Relaxed crystal structures

ScV2Ga4 (I4/mmm), relaxed in r2SCAN:
{"group": "I4/mmm", "cell": {"a": 6.468, "c": 5.24}, "sites": [["Sc", "2a", 0, 0, 0], ["V", "4d", 0, 0.5, 0.25], ["Ga", "8h", 0.301, 0.301, 0]]}

VPt2Be (P4/mmm), relaxed in r2SCAN:
{"group": "P4/mmm", "cell": {"a": 2.749, "c": 6.807}, "sites": [["V", "1a", 0, 0, 0], ["Pt", "2h", 0.5, 0.5, 0.2833], ["Be", "1b", 0, 0, 0.5]]}

V6CoPd (Pm-3), relaxed in r2SCAN:
{"group": "Pm-3", "cell": {"a": 4.705}, "sites": [["V", "6f", 0.2437, 0, 0.5], ["Co", "1a", 0, 0, 0], ["Pd", "1b", 0.5, 0.5, 0.5]]}

V6CoPd (P4/mmm), relaxed in r2SCAN:
{"group": "P4/mmm", "cell": {"a": 4.19, "c": 5.996}, "sites": [["Co", "1a", 0, 0, 0], ["Pd", "1d", 0.5, 0.5, 0.5], ["V", "1b", 0, 0, 0.5], ["V", "1c", 0.5, 0.5, 0], ["V", "4i", 0, 0.5, 0.2353]]}
